Relaxed point defects in Ag2ZnC2O6 (R-3)

Each is one defect in a periodic cell, named by the atoms that it adds and removes. Nearby atoms may have rearranged, and its site needn't be the most stable one. Unless it was free, the lattice is the bulk crystal's, which may come from another functional.

B in place of one C atom (Ag12BC11O36Zn6, atomic moments summing to 1 μB), loosely relaxed in r2SCAN:
66
Lattice="-2.4771 -7.1509 5.7368 -7.4314 1.4302 5.7368 -7.4314 -1.4302 -5.7368" pbc="T T T"
Ag -7.437 -1.432 -2.405
O -10.783 -3.831 -1.301
O -5.797 -3.82 -1.232
O -8.655 -3.108 -1.214
C -9.922 -2.865 -1.229
C -4.952 -2.839 -1.208
O -10.339 -1.64 -1.24
O -5.39 -1.622 -1.216
Zn -7.408 -4.273 0.024
Zn -9.901 -0.031 0.02
O -9.501 -6.959 1.219
C -9.931 -5.741 1.179
O -11.203 -5.505 1.199
O -6.207 -5.505 1.216
O -9.094 -4.76 1.197
O -11.965 -2.646 1.237
O -2.056 -2.645 1.245
C -12.404 -1.428 1.211
C -2.468 -1.421 1.209
O -3.734 -1.173 1.212
O -11.571 -0.444 1.207
O -7.057 -2.742 1.345
B -7.443 -1.424 1.324
O -13.676 -1.199 1.259
O -1.616 -0.447 1.251
O -8.78 -1.105 1.388
O -6.489 -0.434 1.354
Ag -4.995 -2.83 2.334
Ag -12.402 -7.151 2.431
Ag -7.445 -7.147 2.416
Ag -14.87 -2.855 2.441
Ag -9.898 -2.868 2.366
Ag -12.388 -4.287 3.325
Ag -7.427 -4.271 3.301
Ag -2.447 -4.296 3.34
Ag -9.859 0.028 3.282
Ag -4.961 0.009 3.323
O -3.675 -6.009 4.409
O -15.702 -6.689 4.506
O -10.736 -6.687 4.517
O -5.795 -6.736 4.453
O -13.572 -5.984 4.483
O -8.624 -5.941 4.477
C -4.947 -5.755 4.472
C -14.839 -5.725 4.527
C -9.897 -5.706 4.507
O -15.247 -4.499 4.516
O -10.319 -4.482 4.459
O -5.364 -4.537 4.484
O -6.153 -1.685 4.53
O -11.116 -1.647 4.491
O -8.266 -2.417 4.557
C -7.421 -1.442 4.579
O -7.846 -0.224 4.555
Zn -7.459 -7.129 5.744
Zn -4.955 -2.876 5.728
Zn -9.911 -2.843 5.73
Zn -7.427 1.425 5.737
O -11.907 -5.488 6.916
O -6.984 -5.48 6.912
C -12.369 -4.285 6.925
C -7.421 -4.269 6.941
O -8.697 -4.042 7.002
O -11.538 -3.289 6.976
O -6.584 -3.284 6.98
Ag -9.88 -5.766 8.086

Li in place of one Zn atom (Ag12C12LiO36Zn5, charge -1), loosely relaxed in r2SCAN:
66
Lattice="-2.4771 -7.1509 5.7368 -7.4314 1.4302 5.7368 -7.4314 -1.4302 -5.7368" pbc="T T T"
Ag -7.423 -1.426 -2.503
O -10.33 -1.624 -1.256
O -10.744 -3.822 -1.234
O -5.794 -3.835 -1.25
O -8.631 -3.074 -1.243
C -4.95 -2.858 -1.215
C -9.901 -2.843 -1.219
O -5.379 -1.642 -1.241
Zn -7.432 -4.281 -0.026
Zn -4.957 -0.009 0.002
C -9.914 -5.69 1.242
O -6.221 -5.48 1.222
O -9.048 -4.718 1.226
O -11.945 -2.665 1.219
O -6.995 -2.639 1.208
C -2.501 -1.458 1.246
C -12.357 -1.433 1.233
C -7.426 -1.42 1.197
O -8.695 -1.187 1.226
O -3.776 -1.208 1.231
O -6.587 -0.439 1.234
O -9.521 -6.901 1.283
O -11.187 -5.412 1.276
O -2.12 -2.703 1.301
O -13.601 -1.154 1.264
O -11.474 -0.477 1.281
O -1.636 -0.521 1.272
Ag -14.867 -2.825 2.335
Ag -12.352 -7.168 2.354
Ag -7.444 -7.175 2.354
Ag -4.96 -2.876 2.436
Ag -9.901 -2.833 2.434
Ag -12.379 -4.284 3.302
Ag -7.442 -4.325 3.296
Ag -2.473 -4.327 3.398
Ag -9.883 0.026 3.388
Ag -4.982 0.014 3.384
O -5.873 -6.666 4.45
O -15.71 -6.629 4.436
O -15.226 -4.449 4.436
O -10.758 -6.712 4.502
O -8.647 -5.965 4.512
O -3.731 -5.999 4.461
O -13.569 -5.944 4.508
C -14.843 -5.694 4.482
C -9.916 -5.733 4.537
C -4.975 -5.723 4.499
O -10.343 -4.513 4.523
O -5.396 -4.493 4.515
O -8.288 -2.441 4.511
O -11.111 -1.674 4.509
O -6.155 -1.746 4.458
C -7.427 -1.464 4.496
O -7.812 -0.251 4.457
Zn -12.386 -7.143 5.734
Zn -4.951 -2.864 5.737
Li -7.432 1.422 5.739
Zn -9.903 -2.873 5.76
C -12.381 -4.292 6.946
O -11.956 -5.51 6.976
O -7 -5.528 6.984
C -7.431 -4.31 6.954
O -8.699 -4.076 6.971
O -11.537 -3.316 6.978
O -6.586 -3.331 6.979
Ag -9.915 -5.72 8.234

Li in place of one Zn atom (Ag12C12LiO36Zn5, charge +1), loosely relaxed in r2SCAN:
66
Lattice="-2.4771 -7.1509 5.7368 -7.4314 1.4302 5.7368 -7.4314 -1.4302 -5.7368" pbc="T T T"
Ag -7.384 -1.446 -2.335
O -5.818 -3.817 -1.316
O -8.691 -3.074 -1.269
O -5.306 -1.644 -1.27
O -10.789 -3.836 -1.243
C -4.933 -2.873 -1.229
C -9.958 -2.839 -1.224
O -10.403 -1.633 -1.234
Zn -7.431 -4.223 -0.065
Zn -4.941 -0.031 -0.035
O -6.93 -2.629 1.11
C -7.384 -1.421 1.149
O -12.004 -2.617 1.196
O -3.758 -1.257 1.239
O -8.649 -1.187 1.172
O -6.544 -0.432 1.238
C -9.993 -5.484 1.344
O -6.323 -5.517 1.319
O -9.077 -4.609 1.281
O -2.138 -2.812 1.347
C -2.517 -1.57 1.298
C -12.31 -1.389 1.267
O -13.532 -0.98 1.325
O -9.744 -6.749 1.432
O -11.249 -5.158 1.392
O -1.599 -0.669 1.388
O -11.362 -0.496 1.367
Ag -7.677 -7.293 1.74
Ag -12.141 -7.203 1.73
Ag -14.813 -2.756 2.235
Ag -4.991 -2.903 2.455
Ag -9.885 -2.708 2.503
Ag -7.383 -4.349 3.326
Ag -12.36 -4.28 3.401
Ag -2.453 -4.27 3.411
Ag -9.943 0.023 3.407
Ag -4.995 0.099 3.356
O -3.669 -6.002 4.367
O -6.179 -1.733 4.392
O -10.703 -6.729 4.484
O -5.774 -6.707 4.524
O -15.691 -6.625 4.525
O -8.601 -5.962 4.533
O -13.568 -5.908 4.534
C -14.837 -5.669 4.538
C -4.92 -5.738 4.506
O -15.259 -4.437 4.514
O -8.277 -2.51 4.523
O -11.106 -1.738 4.545
C -7.461 -1.501 4.487
O -7.88 -0.298 4.496
C -9.87 -5.744 4.573
O -10.332 -4.539 4.62
O -5.351 -4.519 4.584
Li -7.402 1.307 5.525
Zn -12.327 -7.156 5.649
Zn -5.021 -2.786 5.688
Zn -9.914 -2.946 5.798
O -12.042 -5.541 6.989
C -12.465 -4.332 6.991
C -7.406 -4.315 7.031
O -11.653 -3.34 6.993
O -6.598 -3.309 6.999
O -6.93 -5.529 7.056
O -8.677 -4.135 7.098
Ag -9.987 -5.821 8.178

Li in place of one Zn atom (Ag12C12LiO36Zn5, atomic moments summing to 1 μB), loosely relaxed in r2SCAN:
66
Lattice="-2.4771 -7.1509 5.7368 -7.4314 1.4302 5.7368 -7.4314 -1.4302 -5.7368" pbc="T T T"
Ag -7.397 -1.444 -2.396
O -10.786 -3.814 -1.26
O -5.81 -3.826 -1.286
O -8.679 -3.063 -1.262
O -10.383 -1.615 -1.279
O -5.337 -1.647 -1.26
C -4.939 -2.87 -1.221
C -9.946 -2.826 -1.243
Zn -7.437 -4.234 -0.058
Zn -4.946 -0.03 -0.028
O -6.965 -2.627 1.142
O -9.072 -4.645 1.245
O -11.984 -2.629 1.189
C -7.399 -1.41 1.159
O -3.738 -1.257 1.217
O -8.665 -1.174 1.179
O -6.552 -0.431 1.234
C -9.979 -5.543 1.313
O -6.282 -5.477 1.296
O -2.112 -2.798 1.343
C -2.49 -1.556 1.283
C -12.327 -1.396 1.259
O -13.558 -1.04 1.327
O -11.396 -0.484 1.342
O -9.704 -6.794 1.394
O -11.239 -5.217 1.371
O -1.588 -0.642 1.358
Ag -12.206 -7.203 1.853
Ag -7.599 -7.211 1.983
Ag -14.809 -2.814 2.3
Ag -4.986 -2.873 2.438
Ag -9.892 -2.739 2.464
Ag -7.394 -4.346 3.313
Ag -12.354 -4.28 3.369
Ag -2.472 -4.3 3.405
Ag -9.935 0.027 3.384
Ag -5.013 0.071 3.379
O -3.687 -6 4.435
O -6.183 -1.742 4.418
O -10.707 -6.744 4.492
O -5.808 -6.701 4.509
O -15.693 -6.615 4.54
O -8.605 -5.974 4.505
O -13.566 -5.9 4.541
C -14.837 -5.665 4.532
C -4.941 -5.741 4.52
O -15.25 -4.427 4.471
O -8.301 -2.476 4.5
O -11.108 -1.716 4.536
C -7.461 -1.486 4.487
O -7.862 -0.277 4.49
C -9.876 -5.757 4.55
O -10.324 -4.546 4.577
O -5.358 -4.514 4.575
Li -7.399 1.34 5.607
Zn -12.355 -7.146 5.661
Zn -4.998 -2.801 5.698
Zn -9.913 -2.935 5.779
O -12.026 -5.522 6.991
C -12.433 -4.306 6.984
C -7.423 -4.337 7.01
O -8.692 -4.134 7.039
O -11.598 -3.328 6.994
O -6.597 -3.348 6.986
O -6.961 -5.554 7.066
Ag -9.973 -5.781 8.209

As in place of one O atom (Ag12AsC12O35Zn6, charge -1), loosely relaxed in r2SCAN:
66
Lattice="-2.4771 -7.1509 5.7368 -7.4314 1.4302 5.7368 -7.4314 -1.4302 -5.7368" pbc="T T T"
Ag -7.411 -1.46 -2.257
O -5.256 -1.652 -1.37
O -10.779 -3.913 -1.285
O -8.7 -3.12 -1.273
C -9.973 -2.905 -1.265
O -10.434 -1.696 -1.297
O -5.866 -3.8 -1.248
C -4.945 -2.901 -1.231
Zn -4.912 -0.027 -0.074
Zn -12.338 -4.357 0.032
Zn -7.47 -4.278 -0.02
Zn -9.953 -8.496 0.249
O -6.657 -0.515 0.814
C -7.452 -1.501 0.947
O -8.726 -1.338 0.92
O -6.175 -5.504 1.177
O -9.095 -4.739 1.239
O -6.986 -2.7 1.173
O -2.039 -2.653 1.208
O -3.754 -1.214 1.173
C -9.97 -5.684 1.334
O -11.228 -5.409 1.35
O -11.923 -2.677 1.26
C -12.334 -1.457 1.317
C -2.489 -1.444 1.264
O -11.449 -0.496 1.316
O -13.58 -1.18 1.446
O -9.593 -6.905 1.496
O -1.664 -0.472 1.495
Ag -7.437 -7.136 2.316
Ag -14.908 -2.88 2.411
Ag -4.973 -2.792 2.423
Ag -12.532 -7.156 2.45
Ag -9.791 -2.785 2.472
Ag -7.415 -4.407 3.19
Ag -10.139 -0.046 3.191
Ag -12.393 -4.226 3.306
Ag -2.462 -4.478 3.37
Ag -5.133 0.161 3.566
As -7.944 0.111 4.141
O -10.803 -6.66 4.364
O -8.668 -5.987 4.405
C -9.927 -5.713 4.434
O -5.467 -4.421 4.447
O -5.813 -6.621 4.498
O -13.512 -5.905 4.487
O -10.323 -4.482 4.456
O -15.198 -4.422 4.453
O -6.074 -1.861 4.538
C -7.338 -1.691 4.451
C -5.009 -5.62 4.621
O -8.163 -2.649 4.62
O -11.139 -1.81 4.553
C -14.762 -5.622 4.722
O -3.761 -5.751 4.866
O -15.532 -6.52 5.151
Zn -12.367 -7.147 5.68
Zn -9.921 -2.883 5.766
O -11.859 -5.477 6.814
O -6.987 -5.491 6.814
C -12.327 -4.29 6.906
C -7.412 -4.282 6.886
O -8.691 -4.053 6.941
O -6.585 -3.306 6.989
O -11.508 -3.292 7.054
Ag -9.682 -5.768 7.963

As in place of one O atom (Ag12AsC12O35Zn6, charge +1), loosely relaxed in r2SCAN:
66
Lattice="-2.4771 -7.1509 5.7368 -7.4314 1.4302 5.7368 -7.4314 -1.4302 -5.7368" pbc="T T T"
Ag -7.382 -1.484 -2.185
O -10.843 -3.878 -1.295
O -8.745 -3.111 -1.286
C -10.011 -2.892 -1.275
C -4.848 -2.835 -1.269
O -10.463 -1.669 -1.309
O -5.216 -1.601 -1.318
O -5.709 -3.785 -1.239
Zn -7.426 -4.235 -0.06
Zn -4.903 -0.005 0.043
Zn -10.015 -8.406 0.419
C -7.438 -1.473 1.043
O -8.714 -1.264 1.031
O -6.618 -0.489 1.036
O -6.246 -5.514 1.143
O -6.993 -2.684 1.143
O -12.023 -2.624 1.118
O -2.001 -2.646 1.088
O -9.059 -4.647 1.23
O -3.76 -1.254 1.244
C -9.907 -5.611 1.311
O -11.175 -5.374 1.347
C -2.496 -1.464 1.261
C -12.369 -1.395 1.27
O -11.456 -0.464 1.278
O -9.48 -6.821 1.44
O -13.604 -1.074 1.464
O -1.681 -0.482 1.515
Ag -4.958 -2.935 2.339
Ag -7.418 -7.173 2.425
Ag -12.451 -7.115 2.417
Ag -14.877 -2.866 2.376
Ag -9.917 -2.797 2.369
Ag -7.375 -4.481 3.16
Ag -9.97 0.019 3.164
Ag -12.337 -4.214 3.285
Ag -2.481 -4.395 3.362
Ag -5.243 0.085 3.994
O -6.127 -1.94 4.271
As -7.789 0.119 4.281
O -10.745 -6.695 4.396
O -13.529 -5.909 4.433
O -15.168 -4.371 4.408
C -7.407 -1.76 4.378
O -11.004 -1.683 4.408
O -8.624 -5.973 4.525
C -9.889 -5.726 4.498
C -14.769 -5.594 4.539
O -10.321 -4.509 4.502
O -8.228 -2.691 4.501
O -5.681 -6.768 4.606
O -5.519 -4.543 4.589
O -15.664 -6.504 4.716
C -4.954 -5.695 4.698
O -3.685 -5.759 4.855
Zn -12.349 -7.168 5.615
Zn -4.935 -2.968 5.758
Zn -9.953 -2.921 5.755
O -11.969 -5.523 6.802
C -12.408 -4.315 6.852
O -6.632 -3.317 6.924
O -7.06 -5.519 7.033
C -7.464 -4.3 6.973
O -8.743 -4.049 7.045
O -11.56 -3.341 6.954
Ag -9.935 -5.784 7.92

As in place of one O atom (Ag12AsC12O35Zn6, charge +3), relaxed in r2SCAN:
66
Lattice="-2.4771 -7.1509 5.7368 -7.4314 1.4302 5.7368 -7.4314 -1.4302 -5.7368" pbc="T T T"
Ag -7.404 -1.46 -2.202
O -10.85 -3.864 -1.347
O -5.785 -3.786 -1.284
O -8.76 -3.08 -1.318
C -10.026 -2.868 -1.306
C -4.913 -2.848 -1.285
O -10.49 -1.647 -1.306
O -5.257 -1.602 -1.323
Zn -7.456 -4.22 -0.039
Zn -4.902 -0.01 0.071
Zn -9.943 -8.329 0.367
O -12.011 -2.649 1.112
O -6.968 -2.634 1.083
C -7.422 -1.436 1.141
C -2.427 -1.439 1.115
O -6.189 -5.485 1.221
C -12.407 -1.432 1.188
O -3.698 -1.29 1.171
O -13.672 -1.153 1.235
O -8.687 -1.195 1.175
O -9.061 -4.636 1.272
O -11.523 -0.476 1.268
O -6.561 -0.464 1.256
C -9.915 -5.595 1.353
O -11.185 -5.373 1.357
O -1.642 -0.433 1.375
O -9.498 -6.811 1.511
Ag -4.954 -2.914 2.307
Ag -7.446 -7.203 2.355
Ag -14.916 -2.874 2.392
Ag -9.986 -2.795 2.357
Ag -12.411 -7.152 2.467
Ag -7.375 -4.602 3.205
Ag -10.113 0.019 3.237
Ag -12.351 -4.25 3.333
Ag -2.483 -4.38 3.38
Ag -5.261 0.066 4.006
O -6.14 -1.97 4.19
C -7.419 -1.817 4.218
As -7.854 0.069 4.157
O -8.269 -2.725 4.275
O -11.073 -1.716 4.397
O -10.749 -6.731 4.528
O -5.433 -4.552 4.533
O -15.216 -4.382 4.484
O -5.662 -6.765 4.601
O -8.64 -5.97 4.635
O -13.547 -5.889 4.554
C -9.909 -5.744 4.606
C -14.79 -5.595 4.592
O -10.368 -4.539 4.592
O -15.695 -6.529 4.673
C -4.911 -5.713 4.661
O -3.626 -5.81 4.789
Zn -12.374 -7.149 5.707
Zn -4.904 -2.967 5.745
Zn -9.965 -2.898 5.731
O -9.307 -1.152 6.578
O -6.618 -3.279 6.845
C -7.423 -4.27 6.94
C -12.363 -4.313 7.007
O -8.712 -4.016 7.009
O -11.957 -5.549 7.078
O -7.024 -5.486 7.052
O -11.484 -3.362 7.059
Ag -9.77 -5.709 7.912

As in place of one O atom (Ag12AsC12O35Zn6, atomic moments summing to 0.8 μB), loosely relaxed in r2SCAN:
66
Lattice="-2.4771 -7.1509 5.7368 -7.4314 1.4302 5.7368 -7.4314 -1.4302 -5.7368" pbc="T T T"
Ag -7.396 -1.473 -2.213
O -10.798 -3.898 -1.297
O -8.713 -3.114 -1.272
C -9.985 -2.895 -1.268
C -4.887 -2.868 -1.251
O -10.445 -1.685 -1.299
O -5.236 -1.628 -1.336
O -5.768 -3.801 -1.234
Zn -7.459 -4.266 -0.054
Zn -4.904 -0.017 -0.016
Zn -9.943 -8.442 0.329
O -6.625 -0.509 0.943
C -7.445 -1.49 1.005
O -8.717 -1.286 0.99
O -6.228 -5.505 1.157
O -9.076 -4.695 1.243
O -7.003 -2.701 1.157
O -11.974 -2.645 1.168
O -2.03 -2.647 1.172
O -3.753 -1.211 1.25
C -9.95 -5.638 1.332
O -11.21 -5.366 1.343
C -12.353 -1.422 1.287
C -2.487 -1.443 1.287
O -11.455 -0.475 1.302
O -9.566 -6.858 1.497
O -13.592 -1.124 1.463
O -1.655 -0.475 1.512
Ag -7.445 -7.151 2.366
Ag -12.456 -7.123 2.426
Ag -14.884 -2.875 2.394
Ag -4.968 -2.88 2.371
Ag -9.863 -2.79 2.414
Ag -7.386 -4.449 3.179
Ag -10.038 0.007 3.167
Ag -12.37 -4.223 3.286
Ag -2.478 -4.43 3.357
Ag -5.143 0.15 3.518
As -7.86 0.125 4.233
O -10.769 -6.68 4.394
O -15.198 -4.409 4.426
O -6.109 -1.913 4.364
C -7.376 -1.723 4.395
O -8.642 -5.974 4.486
O -13.524 -5.901 4.452
C -9.907 -5.718 4.481
O -10.327 -4.497 4.489
O -8.213 -2.659 4.543
O -11.054 -1.733 4.463
O -5.722 -6.721 4.595
C -14.778 -5.623 4.641
O -5.507 -4.501 4.556
C -4.973 -5.667 4.688
O -3.709 -5.749 4.866
O -15.585 -6.544 4.974
Zn -12.384 -7.166 5.632
Zn -4.927 -2.915 5.732
Zn -9.933 -2.892 5.755
O -11.94 -5.505 6.814
C -12.386 -4.303 6.87
C -7.445 -4.287 6.949
O -6.608 -3.314 6.944
O -7.045 -5.513 6.986
O -8.722 -4.037 7.002
O -11.546 -3.321 6.98
Ag -9.844 -5.777 7.928

As in place of one O atom (Ag12AsC12O35Zn6, charge +2, atomic moments summing to 0.8 μB), loosely relaxed in r2SCAN:
66
Lattice="-2.4771 -7.1509 5.7368 -7.4314 1.4302 5.7368 -7.4314 -1.4302 -5.7368" pbc="T T T"
Ag -7.396 -1.48 -2.21
O -10.846 -3.87 -1.319
O -8.756 -3.095 -1.295
C -10.02 -2.877 -1.283
C -4.877 -2.843 -1.263
O -10.482 -1.655 -1.299
O -5.239 -1.605 -1.312
O -5.736 -3.792 -1.245
Zn -7.43 -4.23 -0.046
Zn -4.903 -0.007 0.056
Zn -9.977 -8.368 0.388
O -6.982 -2.652 1.107
O -12.022 -2.635 1.113
C -7.435 -1.448 1.1
O -8.706 -1.221 1.118
O -6.217 -5.505 1.189
C -2.47 -1.453 1.192
C -12.404 -1.414 1.21
O -3.738 -1.267 1.215
O -6.592 -0.468 1.162
C -9.901 -5.598 1.323
O -11.17 -5.371 1.349
O -9.051 -4.633 1.256
O -13.663 -1.126 1.311
O -11.517 -0.462 1.262
O -9.474 -6.81 1.446
O -1.667 -0.455 1.428
Ag -4.963 -2.937 2.308
Ag -7.447 -7.192 2.413
Ag -14.896 -2.872 2.405
Ag -9.969 -2.795 2.355
Ag -12.422 -7.127 2.453
Ag -7.37 -4.545 3.184
Ag -10.07 0.012 3.186
Ag -12.337 -4.234 3.296
Ag -2.489 -4.382 3.371
Ag -5.252 0.073 4.002
O -6.131 -1.953 4.214
As -7.831 0.084 4.197
C -7.41 -1.787 4.277
O -8.251 -2.701 4.373
O -11.032 -1.696 4.417
O -10.756 -6.718 4.467
O -13.535 -5.893 4.505
O -15.195 -4.376 4.452
O -5.666 -6.771 4.605
O -8.64 -5.979 4.581
C -9.908 -5.739 4.562
C -14.778 -5.593 4.565
O -10.354 -4.53 4.573
O -5.462 -4.55 4.557
O -15.68 -6.517 4.674
C -4.926 -5.709 4.677
O -3.645 -5.795 4.818
Zn -12.368 -7.161 5.668
Zn -4.911 -2.963 5.747
Zn -9.964 -2.909 5.749
O -9.383 -1.192 6.731
C -7.425 -4.269 6.939
O -6.609 -3.28 6.867
O -11.978 -5.564 6.988
O -7.026 -5.487 7.024
C -12.388 -4.335 6.955
O -8.707 -4.011 7.013
O -11.514 -3.381 7.03
Ag -9.792 -5.716 7.898

Ga in place of one C atom (Ag12C11GaO36Zn6, charge -1), loosely relaxed in r2SCAN:
66
Lattice="-2.4771 -7.1509 5.7368 -7.4314 1.4302 5.7368 -7.4314 -1.4302 -5.7368" pbc="T T T"
Ag -7.412 -1.457 -2.466
O -5.816 -3.878 -1.32
O -10.379 -1.595 -1.31
O -10.713 -3.807 -1.217
C -4.996 -2.878 -1.179
C -9.91 -2.795 -1.153
O -5.48 -1.684 -1.05
O -8.639 -2.965 -1.002
Zn -7.392 -4.41 0.042
Zn -12.385 -4.251 0.009
O -6.16 -5.687 1.093
O -9.151 -4.816 1.135
Ga -7.439 -1.438 1.101
O -3.681 -1.228 1.118
C -9.986 -5.777 1.176
O -11.26 -5.528 1.219
O -11.946 -2.548 1.161
C -2.432 -1.467 1.212
C -12.473 -1.375 1.177
O -11.751 -0.311 1.15
O -9.571 -7.003 1.252
O -2.016 -2.693 1.303
O -13.76 -1.234 1.262
O -1.587 -0.49 1.287
O -6.937 -3.096 1.415
O -9.132 -1.071 1.41
O -6.241 -0.169 1.381
Ag -9.936 -2.973 2.432
Ag -4.871 -2.826 2.422
Ag -12.402 -7.202 2.456
Ag -7.469 -7.09 2.455
Ag -14.895 -2.837 2.541
Ag -12.347 -4.314 3.3
Ag -2.495 -4.26 3.289
Ag -7.47 -4.243 3.289
Ag -4.953 -0.074 3.264
Ag -9.9 0.036 3.268
O -13.611 -5.984 4.442
O -8.575 -5.964 4.392
O -15.719 -6.717 4.5
O -5.764 -6.681 4.454
O -3.654 -5.947 4.48
C -9.855 -5.764 4.509
C -14.881 -5.741 4.499
C -4.924 -5.692 4.492
O -10.31 -4.554 4.462
O -15.307 -4.518 4.484
O -5.344 -4.479 4.466
O -11.156 -1.647 4.504
O -10.65 -6.773 4.608
O -8.286 -2.425 4.609
O -6.193 -1.653 4.577
C -7.462 -1.431 4.63
O -7.912 -0.224 4.607
Zn -7.344 -7.055 5.745
Zn -9.912 -2.866 5.743
Zn -7.437 1.411 5.739
Zn -12.507 -7.14 5.776
O -11.765 -5.503 6.803
O -6.804 -5.348 6.788
C -12.312 -4.344 6.823
C -7.336 -4.189 6.901
O -11.558 -3.285 6.88
O -8.616 -4.027 6.956
O -6.55 -3.158 7.015
Ag -9.908 -5.651 8.205

Ga in place of one C atom (Ag12C11GaO36Zn6, charge +1, atomic moments summing to 1.9 μB), loosely relaxed in r2SCAN:
66
Lattice="-2.4771 -7.1509 5.7368 -7.4314 1.4302 5.7368 -7.4314 -1.4302 -5.7368" pbc="T T T"
Ag -7.417 -1.484 -2.629
O -10.448 -1.518 -1.308
O -5.899 -3.873 -1.24
O -10.754 -3.739 -1.193
C -9.965 -2.723 -1.195
O -8.681 -2.879 -1.109
C -5.122 -2.85 -1.064
O -5.689 -1.688 -0.783
Zn -7.418 -4.424 0.037
Ga -7.374 -1.22 0.55
O -11.276 -5.577 1.241
O -1.997 -2.715 1.245
C -2.424 -1.495 1.195
O -13.686 -1.363 1.245
O -3.684 -1.252 1.205
O -1.588 -0.506 1.204
O -9.602 -7.084 1.253
C -10.019 -5.861 1.253
O -6.189 -5.496 1.292
O -9.139 -4.928 1.337
O -7.332 -2.923 1.313
O -11.824 -2.612 1.289
C -12.4 -1.442 1.258
O -11.702 -0.365 1.27
O -9.036 -0.858 1.352
O -6.199 -0.132 1.419
Ag -9.563 -2.827 1.709
Ag -5.171 -2.739 2.267
Ag -12.411 -7.239 2.515
Ag -7.462 -7.114 2.467
Ag -14.904 -2.897 2.567
Ag -2.576 -4.153 3.247
Ag -12.25 -4.218 3.301
Ag -9.889 -0.041 3.291
Ag -5.044 -0.016 3.347
Ag -7.342 -4.265 3.362
O -3.573 -6.062 4.285
C -4.839 -5.788 4.419
O -5.235 -4.572 4.446
O -5.689 -6.772 4.462
O -8.476 -6.018 4.458
O -13.606 -5.828 4.511
O -10.291 -4.708 4.524
O -8.339 -2.477 4.518
O -6.204 -1.791 4.499
O -11.296 -1.531 4.523
O -15.66 -6.723 4.567
C -9.745 -5.853 4.628
C -14.895 -5.689 4.565
O -15.413 -4.503 4.567
C -7.468 -1.522 4.558
O -7.868 -0.297 4.556
O -10.477 -6.934 4.872
Zn -9.911 -2.892 5.707
Zn -4.962 -2.874 5.742
Zn -7.412 1.326 5.693
Zn -12.576 -6.996 5.785
Zn -7.197 -7.019 5.832
O -6.75 -5.327 6.823
O -11.844 -5.385 6.867
C -12.345 -4.211 6.906
C -7.339 -4.194 6.918
O -11.569 -3.169 6.877
O -8.626 -4.091 7.005
O -6.596 -3.132 6.968
Ag -9.92 -5.806 8.158

Ga in place of one C atom (Ag12C11GaO36Zn6, charge +3), loosely relaxed in r2SCAN:
66
Lattice="-2.4771 -7.1509 5.7368 -7.4314 1.4302 5.7368 -7.4314 -1.4302 -5.7368" pbc="T T T"
Ag -7.385 -1.579 -2.644
O -5.81 -3.89 -1.252
O -5.426 -1.682 -1.276
C -4.97 -2.896 -1.243
O -10.353 -1.552 -1.179
O -10.513 -3.789 -1.083
C -9.861 -2.714 -0.962
O -8.545 -2.757 -0.615
Zn -7.435 -4.468 -0.073
Zn -12.386 -4.309 0.047
Zn -4.785 -0.092 0.01
Ga -7.898 -1.21 0.417
C -12.584 -1.474 1.132
O -13.879 -1.401 1.119
O -9.467 -6.954 1.216
C -9.885 -5.736 1.243
O -4.137 -4.585 1.212
O -12.001 -2.619 1.169
O -11.921 -0.376 1.151
O -11.15 -5.469 1.297
O -6.263 -5.311 1.313
O -9.019 -4.768 1.287
O -1.944 -2.692 1.262
O -6.505 -2.079 1.322
C -2.412 -1.485 1.271
O -3.678 -1.288 1.275
O -1.594 -0.472 1.322
O -6.268 -0.562 1.374
O -9.291 -0.924 1.532
Ag -12.414 -7.142 2.356
Ag -7.429 -7.142 2.436
Ag -9.911 -2.941 2.371
Ag -14.821 -3.015 2.458
Ag -5.005 -2.968 2.643
Ag -2.544 -4.252 3.196
Ag -12.309 -4.311 3.325
Ag -4.857 -0.062 3.294
Ag -9.842 0.182 3.296
Ag -7.504 -4.339 3.399
O -15.741 -6.697 4.386
C -14.931 -5.709 4.429
O -15.385 -4.485 4.388
O -8.266 -2.418 4.43
O -6.138 -1.693 4.419
C -7.419 -1.452 4.433
O -7.823 -0.225 4.392
O -5.685 -6.773 4.518
O -8.558 -6.135 4.522
O -13.648 -5.891 4.465
O -3.611 -5.931 4.507
C -4.877 -5.744 4.546
O -10.3 -4.732 4.456
O -5.372 -4.554 4.54
O -11.13 -1.684 4.453
C -9.809 -5.886 4.647
O -10.631 -6.909 4.924
Zn -9.895 -2.825 5.695
Zn -7.439 1.392 5.682
Zn -12.764 -6.976 5.881
O -8.731 -4.133 6.814
O -12.005 -5.342 6.934
C -7.453 -4.346 6.858
O -6.626 -3.359 6.867
O -7.012 -5.558 6.972
C -12.417 -4.13 6.952
Ag -9.882 -5.733 8.063
